Relaxed structures: P6/mmm AlB2(10-12) on I4/mmm NbGa3(001)

4 cells of AlB2(10-12) on 5 of NbGa3(001), with [14-5-3] along [120]; the film is strained by +0.0% and −2.4% in the plane and +1.5% along its normal. The learned potential PET-MAD placed the film on the substrate, for up to three pairs of terminations. DFT then relaxed up to 6 Å on each side of the interface, with the rest of the substrate held and the rest of the film rigid, and the same atoms of each slab alone.

The interface (32 Al, 64 B, 45 Ga and 15 Nb atoms), relaxed in r2SCAN+rVV10:
156
Lattice="3.7789 7.5579 0 -7.5579 3.7789 0 0 0 38.4" pbc="T T F"
Ga -3.778 1.897 7.541
Ga 0.001 1.897 7.541
Ga -5.673 3.784 7.528
Ga -1.894 3.784 7.528
Ga 1.885 3.784 7.528
Ga -3.778 5.676 7.541
Ga 0.001 5.676 7.541
Ga -1.894 7.563 7.528
Ga 1.885 7.563 7.528
Ga -3.778 9.454 7.541
Ga -1.884 1.889 9.701
Ga -5.662 5.668 9.701
Ga -1.884 5.668 9.701
Ga 1.895 5.668 9.701
Ga -1.884 9.447 9.701
Nb -7.555 3.777 9.862
Nb -3.776 3.777 9.862
Nb 0.003 3.777 9.862
Nb -3.776 7.556 9.862
Nb 0.003 7.556 9.862
Ga -3.776 1.89 11.962
Ga 0.003 1.89 11.962
Ga -5.667 3.781 11.962
Ga -1.888 3.781 11.962
Ga 1.891 3.781 11.962
Ga -3.776 5.668 11.962
Ga 0.003 5.668 11.962
Ga -1.888 7.56 11.962
Ga 1.891 7.56 11.962
Ga -3.776 9.447 11.962
Ga -3.782 3.788 14.136
Nb -1.9 1.885 14.157
Ga -7.556 3.778 14.153
Ga -0.004 3.781 14.155
Nb -5.665 5.68 14.165
Nb -1.888 5.683 14.19
Nb 1.881 5.666 14.181
Ga -3.781 7.57 14.183
Ga -0.001 7.555 14.162
Nb -1.884 9.447 14.17
Ga 0.052 1.904 16.327
Ga -1.901 3.828 16.319
Ga 1.893 7.523 16.333
Ga -0.039 9.444 16.333
Ga -5.658 3.783 16.358
Ga 1.89 3.791 16.401
Ga -3.799 5.671 16.363
Ga 0.019 5.672 16.41
Ga -1.875 7.552 16.393
Ga -3.78 9.448 16.385
Ga -1.935 1.904 18.277
Nb -0.001 0.061 18.396
Nb -0.15 3.764 18.456
Nb -3.781 3.86 18.496
Nb -3.808 7.498 18.546
Nb 0.053 7.638 18.711
Ga -1.913 9.499 18.74
Ga -1.802 5.743 18.812
Ga 1.849 5.556 18.964
Ga -5.729 5.723 19.066
B -2.386 2.775 20.273
B -3.37 5.545 20.331
B 2.275 7.389 20.284
Al -0.297 1.852 20.649
B -4.287 8.4 20.584
B 1.186 8.627 20.726
B -3.533 3.908 20.837
B -4.502 6.749 20.868
Al -2.2 7.445 20.909
Al -3.192 10.4 20.955
Al -1.231 4.606 21.077
B 2.222 5.816 21.098
B -0.245 8.122 21.636
B -4.937 3.392 21.783
B -5.93 6.214 21.751
B 0.774 5.305 21.919
B -6.125 4.567 22.227
B -1.418 9.299 22.21
B 0.501 3.636 22.281
B -0.422 6.48 22.267
Al -2.982 2.484 22.472
Al -3.935 5.319 22.532
Al 1.716 7.288 22.556
Al -4.885 8.098 22.672
B 0.06 0.322 23.207
B -0.892 3.175 23.201
B -1.825 6.02 23.208
B -2.76 8.844 23.256
B -1.123 1.514 23.638
B -2.046 4.374 23.669
B -2.991 7.191 23.678
B -3.919 10.021 23.715
Al 1.034 2.221 23.998
Al -5.552 3.183 24.019
Al -0.853 7.919 24.024
Al 0.105 5.078 24.072
B -3.429 3.901 24.584
B 2.258 5.791 24.64
B -4.378 6.726 24.593
B 1.285 8.617 24.583
B -3.647 2.252 25.044
B -4.594 5.083 25.049
B 2.027 4.14 25.064
B 1.086 6.975 25.067
Al -1.495 2.968 25.532
Al -2.44 5.802 25.532
Al 3.228 7.692 25.532
Al -3.385 8.636 25.532
B 0.664 3.684 25.999
B -5.949 4.629 25.999
B -0.281 6.518 25.999
B -1.226 9.352 25.999
B 0.452 2.039 26.463
B -0.493 4.874 26.463
B -1.437 7.708 26.463
B -2.382 10.542 26.463
Al -4.013 3.703 26.936
Al 1.655 5.593 26.936
Al -4.958 6.537 26.936
Al 0.711 8.427 26.936
B -0.932 1.576 27.357
B -1.877 4.41 27.357
B -2.822 7.244 27.357
B -3.767 10.078 27.357
B -2.086 2.767 27.815
B -3.031 5.601 27.815
B 2.638 7.49 27.815
B -3.975 8.435 27.815
Al 0.057 3.483 28.316
Al -6.556 4.428 28.316
Al -0.887 6.318 28.316
Al -1.832 9.152 28.316
B -3.427 2.318 28.78
B -4.372 5.152 28.78
B 1.297 7.041 28.78
B -5.317 7.986 28.78
B -4.557 3.517 29.269
B 1.112 5.407 29.269
B -5.502 6.351 29.269
B 0.167 8.241 29.269
Al -1.514 1.388 29.996
Al -2.458 4.222 29.996
Al -3.403 7.056 29.996
Al -4.348 9.891 29.996
B 0.613 2.092 30.159
B -6.001 3.037 30.159
B -0.332 4.926 30.159
B -1.277 7.761 30.159
B -0.541 3.284 30.475
B -7.155 4.228 30.475
B -1.486 6.118 30.475
B -2.431 8.952 30.475
Al -4.075 2.113 31.102
Al 1.593 4.003 31.102
Al -5.02 4.947 31.102
Al 0.648 6.837 31.102

The strained slab of P6/mmm AlB2(10-12) alone (32 Al and 64 B atoms), relaxed in r2SCAN+rVV10:
96
Lattice="3.7789 7.5579 0 -7.5579 3.7789 0 0 0 24" pbc="T T F"
B -2.245 2.763 6.678
B -3.191 5.596 6.679
B 2.477 7.487 6.68
B -4.136 8.431 6.679
Al -0.329 1.828 7.008
B -3.437 3.939 6.999
Al -1.273 4.661 7.008
B 2.232 5.83 6.998
B -4.381 6.774 6.998
Al -2.218 7.495 7.009
B 1.287 8.665 6.998
Al -3.163 10.33 7.009
B -4.926 3.445 7.876
B 0.744 5.334 7.876
B -5.869 6.279 7.875
B -0.2 8.166 7.876
B 0.528 3.687 8.384
B -6.085 4.633 8.384
B -0.416 6.521 8.385
B -1.36 9.356 8.383
Al -2.988 2.515 8.724
Al -3.933 5.349 8.724
Al 1.736 7.239 8.724
Al -4.877 8.184 8.724
B 0.097 0.393 9.36
B -0.848 3.228 9.36
B -1.793 6.063 9.36
B -2.737 8.897 9.359
B -1.06 1.583 9.849
B -2.006 4.417 9.85
B -2.95 7.252 9.85
B -3.895 10.085 9.85
Al 1.084 2.298 10.121
Al -5.529 3.243 10.121
Al 0.139 5.132 10.121
Al -0.805 7.966 10.121
B -3.397 3.953 10.748
B 2.271 5.843 10.749
B -4.341 6.787 10.749
B 1.327 8.677 10.748
B -3.63 2.3 11.194
B 2.039 4.19 11.194
B -4.574 5.135 11.195
B 1.094 7.024 11.195
Al -1.474 3.021 11.68
Al -2.419 5.855 11.68
Al 3.249 7.745 11.68
Al -3.364 8.689 11.68
B 0.685 3.737 12.147
B -5.928 4.682 12.147
B -0.26 6.571 12.147
B -1.204 9.405 12.147
B 0.473 2.093 12.611
B -0.471 4.927 12.611
B -1.416 7.761 12.611
B -2.361 10.595 12.611
Al -3.992 3.756 13.083
Al 1.677 5.646 13.083
Al -4.936 6.59 13.083
Al 0.732 8.48 13.083
B -0.911 1.629 13.504
B -1.856 4.463 13.504
B -2.801 7.297 13.504
B -3.745 10.131 13.504
B -2.065 2.82 13.963
B -3.009 5.654 13.963
B 2.659 7.543 13.963
B -3.954 8.488 13.963
Al 0.079 3.537 14.464
Al -6.535 4.481 14.464
Al -0.866 6.371 14.464
Al -1.811 9.205 14.464
B -3.406 2.371 14.928
B -4.351 5.205 14.928
B 1.318 7.094 14.928
B -5.295 8.039 14.928
B -4.536 3.57 15.417
B 1.133 5.46 15.417
B -5.48 6.405 15.417
B 0.188 8.294 15.417
Al -1.492 1.441 16.143
Al -2.437 4.275 16.143
Al -3.382 7.109 16.143
Al -4.326 9.944 16.143
B 0.634 2.145 16.307
B -5.979 3.09 16.307
B -0.311 4.979 16.307
B -1.256 7.814 16.307
B -0.52 3.337 16.623
B -7.133 4.282 16.623
B -1.465 6.171 16.623
B -2.41 9.005 16.623
Al -4.054 2.166 17.25
Al 1.614 4.056 17.25
Al -4.999 5.001 17.25
Al 0.67 6.89 17.25

The interface (32 Al, 64 B, 45 Ga and 15 Nb atoms), relaxed in r2SCAN+rVV10:
156
Lattice="3.7789 7.5579 0 -7.5579 3.7789 0 0 0 38.4" pbc="T T F"
Ga -3.778 1.897 7.498
Ga 0.001 1.897 7.498
Ga -5.673 3.784 7.486
Ga -1.894 3.784 7.486
Ga 1.885 3.784 7.486
Ga -3.778 5.676 7.498
Ga 0.001 5.676 7.498
Ga -1.894 7.563 7.486
Ga 1.885 7.563 7.486
Ga -3.778 9.454 7.498
Ga -1.884 1.889 9.658
Ga -5.662 5.668 9.658
Ga -1.884 5.668 9.658
Ga 1.895 5.668 9.658
Ga -1.884 9.447 9.658
Nb -7.555 3.777 9.819
Nb -3.776 3.777 9.819
Nb 0.003 3.777 9.819
Nb -3.776 7.556 9.819
Nb 0.003 7.556 9.819
Ga -3.776 1.89 11.919
Ga 0.003 1.89 11.919
Ga -5.667 3.781 11.919
Ga -1.888 3.781 11.919
Ga 1.891 3.781 11.919
Ga -3.776 5.668 11.919
Ga 0.003 5.668 11.919
Ga -1.888 7.56 11.919
Ga 1.891 7.56 11.919
Ga -3.776 9.447 11.919
Nb -1.885 1.899 14.127
Ga -7.554 3.781 14.124
Ga -3.774 3.781 14.138
Ga 0.014 3.777 14.114
Nb -5.651 5.666 14.143
Nb -1.891 5.659 14.123
Nb 1.893 5.663 14.103
Ga -3.769 7.561 14.133
Ga 0.004 7.555 14.091
Nb -1.875 9.46 14.121
Ga -3.762 1.884 16.335
Ga 0.04 1.88 16.316
Ga -1.845 3.776 16.307
Ga 0.04 5.696 16.316
Ga 1.881 7.538 16.289
Ga -1.873 7.579 16.282
Ga -3.799 9.44 16.302
Ga -5.659 3.759 16.353
Ga 1.883 3.796 16.363
Ga -3.799 5.658 16.358
Nb 3.7 7.523 18.336
Ga -1.865 5.685 18.384
Nb -3.793 7.626 18.389
Nb -0.01 7.604 18.39
Ga -1.829 1.891 18.529
Nb 0.081 3.784 18.47
Nb -3.704 3.727 18.738
Ga -1.862 9.476 18.697
Ga -5.632 5.575 18.941
Ga 1.779 5.732 19.105
Al -1.637 4.059 20.589
Al -2.45 7.099 20.589
Al -3.541 9.77 20.642
Al -0.456 1.206 20.671
Al -3.309 1.87 20.748
Al -5.173 7.504 20.709
B 0.467 4.8 20.906
B -5.208 2.912 20.977
B -0.425 7.593 21.038
Al -4.13 4.84 21.315
B -6.073 5.716 21.298
B 0.336 3.166 21.52
B -0.651 5.976 21.522
B -1.529 8.861 21.585
B -6.251 4.092 21.672
Al 1.467 6.68 21.806
B -1.17 2.669 22.352
B -2.058 5.514 22.414
B -2.969 8.37 22.475
B 3.681 7.405 22.56
B -1.325 1.018 22.881
B -2.315 3.864 22.868
B -3.228 6.706 22.868
B -4.171 9.528 22.893
Al -0.07 4.572 23.28
Al -0.993 7.455 23.306
Al -6.652 5.556 23.413
Al -1.912 10.254 23.36
B 2.015 5.307 23.837
B -3.65 3.427 23.859
B -4.572 6.26 23.889
B 1.093 8.143 23.867
B 1.809 3.667 24.329
B 0.871 6.501 24.322
B -0.069 9.333 24.336
B -4.779 4.622 24.381
Al -1.731 2.496 24.66
Al -2.654 5.322 24.692
Al 3.016 7.21 24.742
Al -3.608 8.147 24.678
B -0.519 6.037 25.245
B 0.42 3.202 25.259
B -6.168 4.154 25.296
B -1.456 8.871 25.276
B 0.218 1.559 25.724
B -0.727 4.393 25.724
B -1.672 7.227 25.724
B -2.616 10.061 25.724
Al -4.237 3.225 26.196
Al 1.431 5.114 26.196
Al -5.182 6.059 26.196
Al 0.486 7.948 26.196
B -1.146 1.103 26.651
B -2.091 3.937 26.651
B -3.035 6.771 26.651
B -3.98 9.605 26.651
B -2.297 2.294 27.129
B -3.242 5.128 27.129
B 2.427 7.018 27.129
B -4.186 7.962 27.129
Al -0.156 3.01 27.609
Al -6.77 3.955 27.609
Al -1.101 5.844 27.609
Al -2.046 8.678 27.609
B -4.627 4.664 28.01
B 1.041 6.553 28.01
B -5.572 7.498 28.01
B 0.096 9.387 28.01
B -4.844 3.018 28.446
B 0.824 4.908 28.446
B -5.789 5.852 28.446
B -0.121 7.742 28.446
Al -1.676 0.927 29.006
Al -2.62 3.761 29.006
Al -3.565 6.595 29.006
Al -4.51 9.429 29.006
B 0.431 1.626 29.44
B -0.514 4.46 29.44
B -1.459 7.295 29.44
B -2.403 10.129 29.44
B -0.672 2.835 29.963
B -7.285 3.78 29.963
B -1.616 5.669 29.963
B -2.561 8.504 29.963
Al 1.447 3.545 30.439
Al -5.167 4.49 30.439
Al 0.502 6.379 30.439
Al -0.443 9.213 30.439
B -2.119 2.354 30.855
B -3.064 5.189 30.855
B 2.605 7.078 30.855
B -4.009 8.023 30.855
B -3.306 3.533 31.118
B 2.362 5.423 31.118
B -4.251 6.367 31.118
B 1.417 8.257 31.118

The strained slab of P6/mmm AlB2(10-12) alone (32 Al and 64 B atoms), relaxed in r2SCAN+rVV10:
96
Lattice="3.7789 7.5579 0 -7.5579 3.7789 0 0 0 24" pbc="T T F"
Al -3.51 1.872 6.489
Al -4.456 4.706 6.484
Al 1.213 6.596 6.484
Al -5.4 7.54 6.489
Al -0.863 1.181 6.93
Al -1.807 4.013 6.93
Al -2.753 6.849 6.931
Al -3.696 9.681 6.93
B -5.352 2.833 6.963
B 0.316 4.722 6.963
B -6.297 5.667 6.962
B -0.629 7.556 6.962
B 0.281 3.135 7.56
B -6.333 4.08 7.56
B -0.664 5.97 7.559
B -1.609 8.804 7.56
B -0.975 2.717 8.682
B -1.92 5.551 8.681
B -2.864 8.386 8.682
B -3.81 11.219 8.681
B -1.207 1.065 9.112
B -2.152 3.899 9.112
B -3.097 6.734 9.113
B -4.041 9.568 9.112
Al -5.535 2.771 9.331
Al 0.133 4.661 9.331
Al -6.48 5.606 9.331
Al -0.812 7.496 9.331
B -3.547 3.434 10.04
B 2.121 5.324 10.04
B -4.492 6.268 10.04
B 1.176 8.158 10.04
B -4.71 4.621 10.494
B 0.958 6.511 10.494
B -5.655 7.455 10.495
B 0.014 9.345 10.495
Al -1.62 2.502 10.822
Al -2.564 5.336 10.822
Al 3.104 7.226 10.822
Al -3.509 8.171 10.822
B 0.528 3.218 11.435
B -6.085 4.163 11.435
B -0.417 6.052 11.435
B -1.362 8.886 11.435
B 0.303 1.568 11.873
B -0.642 4.402 11.873
B -1.587 7.236 11.873
B -2.532 10.07 11.873
Al -4.153 3.234 12.345
Al 1.516 5.123 12.345
Al -5.097 6.068 12.345
Al 0.571 7.958 12.345
B -1.061 1.112 12.8
B -2.006 3.946 12.8
B -2.951 6.78 12.8
B -3.895 9.614 12.8
B -2.212 2.303 13.278
B -3.157 5.137 13.278
B 2.511 7.027 13.278
B -4.102 7.971 13.278
Al -0.072 3.019 13.758
Al -6.685 3.964 13.758
Al -1.016 5.853 13.758
Al -1.961 8.688 13.758
B -3.598 1.839 14.159
B -4.543 4.673 14.159
B 1.126 6.562 14.159
B -5.487 7.507 14.159
B -4.759 3.027 14.595
B 0.909 4.917 14.595
B -5.704 5.862 14.595
B -0.036 7.751 14.595
Al -1.591 0.936 15.155
Al -2.535 3.77 15.155
Al -3.48 6.604 15.155
Al -4.425 9.439 15.155
B 0.515 1.635 15.589
B -0.429 4.47 15.589
B -1.374 7.304 15.589
B -2.319 10.138 15.589
B -0.587 2.844 16.112
B -7.2 3.789 16.112
B -1.531 5.678 16.112
B -2.476 8.513 16.112
Al 1.531 3.554 16.588
Al -5.082 4.499 16.588
Al 0.587 6.388 16.588
Al -0.358 9.223 16.588
B -2.034 2.364 17.004
B -2.979 5.198 17.004
B 2.689 7.087 17.004
B -3.924 8.032 17.004
B -3.221 3.542 17.267
B 2.447 5.432 17.267
B -4.166 6.377 17.267
B 1.502 8.266 17.267

The interface (32 Al, 64 B, 45 Ga and 15 Nb atoms), relaxed in r2SCAN+rVV10:
156
Lattice="3.7789 7.5579 0 -7.5579 3.7789 0 0 0 38.4" pbc="T T F"
Ga -3.77 3.772 7.483
Ga 0.009 3.772 7.483
Ga -3.77 7.551 7.483
Ga 0.009 7.551 7.483
Ga -3.77 11.33 7.483
Nb -1.885 1.888 7.958
Nb -5.664 5.667 7.958
Nb -1.885 5.667 7.958
Nb 1.894 5.667 7.958
Nb -1.885 9.446 7.958
Ga -3.775 1.89 9.993
Ga 0.004 1.89 9.993
Ga -5.664 3.778 9.992
Ga -1.885 3.778 9.992
Ga -3.775 5.669 9.993
Ga 0.004 5.669 9.993
Ga -5.664 7.557 9.992
Ga -1.885 7.557 9.992
Ga 1.894 7.557 9.992
Ga -3.775 9.448 9.993
Ga -1.886 1.888 12.108
Ga -5.665 5.667 12.108
Ga -1.886 5.667 12.108
Ga 1.893 5.667 12.108
Ga -1.886 9.446 12.108
Nb -7.556 3.778 12.246
Nb -3.777 3.778 12.246
Nb 0.002 3.778 12.246
Nb -3.777 7.557 12.246
Nb 0.002 7.557 12.246
Ga -3.784 1.903 14.378
Ga 0.01 1.896 14.381
Ga -5.671 3.779 14.379
Ga -1.868 3.788 14.382
Ga 1.881 3.779 14.373
Ga -3.776 5.673 14.376
Ga 0.012 5.673 14.395
Ga -1.875 7.556 14.386
Ga 1.885 7.569 14.374
Ga -3.785 9.45 14.363
Ga -3.761 3.807 16.544
Ga -3.784 7.586 16.538
Ga -0.013 3.786 16.623
Nb 1.864 5.649 16.559
Nb -5.66 5.681 16.585
Nb -1.882 5.707 16.615
Ga 0.016 7.6 16.606
Ga 3.751 7.551 16.552
Nb -1.906 9.473 16.59
Nb -1.879 1.932 16.67
Ga -5.639 3.771 18.572
Ga 0.051 5.726 18.587
Ga -0.001 1.884 18.698
Ga -3.692 5.721 18.723
Ga 1.988 7.56 18.704
Ga -1.997 7.652 18.722
Ga -5.567 7.463 18.808
Ga 0.03 9.386 18.78
Ga -3.862 9.463 18.919
Ga -2.002 3.813 18.954
B 0.622 2.952 20.471
B -1.205 8.623 20.543
B -5.919 3.869 20.631
B -0.251 5.755 20.632
B 0.444 1.291 20.928
B -0.61 4.098 20.878
B -1.416 6.963 20.935
Al 0.846 7.621 21.043
B -2.432 9.773 20.95
Al -4.848 5.751 21.103
Al -4.02 3.009 21.242
Al 1.645 4.872 21.263
B -0.98 0.82 21.879
B -1.967 3.63 21.874
B -2.857 6.489 21.871
B -3.839 9.297 21.867
B -2.179 1.978 22.345
B -4.057 7.648 22.337
B -3.081 4.841 22.383
B 2.589 6.728 22.375
Al -0.023 2.701 22.637
Al -6.622 3.655 22.688
Al -0.951 5.534 22.686
Al -1.897 8.38 22.676
B -4.475 4.388 23.347
B 1.191 6.274 23.333
B -5.444 7.197 23.284
B 0.228 9.092 23.309
B 0.951 4.615 23.733
B -4.709 2.732 23.754
B -5.667 5.558 23.756
B 0.003 7.445 23.757
Al -3.498 6.282 24.139
Al 2.174 8.175 24.132
Al -4.447 9.109 24.144
Al -2.557 3.438 24.155
B 0.526 1.323 24.706
B -0.426 4.157 24.685
B -1.365 6.987 24.708
B -2.318 9.823 24.679
B -0.636 2.512 25.148
B -1.574 5.347 25.165
B -2.523 8.179 25.15
B -3.464 11.018 25.164
Al 1.512 3.231 25.63
Al -5.102 4.176 25.63
Al 0.567 6.065 25.63
Al -0.378 8.899 25.63
B -1.998 2.058 26.097
B -2.942 4.892 26.097
B 2.726 6.781 26.097
B -3.887 7.726 26.097
B -3.154 3.247 26.561
B 2.515 5.137 26.561
B -4.099 6.082 26.561
B 1.57 7.971 26.561
Al -0.061 1.132 27.034
Al -1.006 3.966 27.034
Al -1.951 6.8 27.034
Al -2.895 9.635 27.034
B -4.539 2.784 27.455
B 1.13 4.673 27.455
B -5.483 5.618 27.455
B 0.185 7.507 27.455
B 0.921 3.03 27.913
B -5.692 3.974 27.913
B -0.024 5.864 27.913
B -0.968 8.698 27.913
Al -2.604 1.857 28.414
Al -3.549 4.691 28.414
Al 2.12 6.581 28.414
Al -4.494 7.526 28.414
B -0.42 2.581 28.878
B -7.033 3.526 28.878
B -1.365 5.415 28.878
B -2.31 8.249 28.878
B -0.605 0.946 29.367
B -1.55 3.78 29.367
B -2.494 6.615 29.367
B -3.439 9.449 29.367
Al -5.12 2.596 30.094
Al 0.549 4.485 30.094
Al -6.064 5.43 30.094
Al -0.396 7.319 30.094
B -2.994 3.3 30.257
B -3.938 6.134 30.257
B 1.73 8.024 30.257
B -4.883 8.968 30.257
B -3.203 1.657 30.573
B -4.148 4.492 30.573
B 1.521 6.381 30.573
B -5.092 7.326 30.573
Al -1.068 2.376 31.2
Al -2.013 5.211 31.2
Al -2.958 8.045 31.2
Al -3.903 10.879 31.2
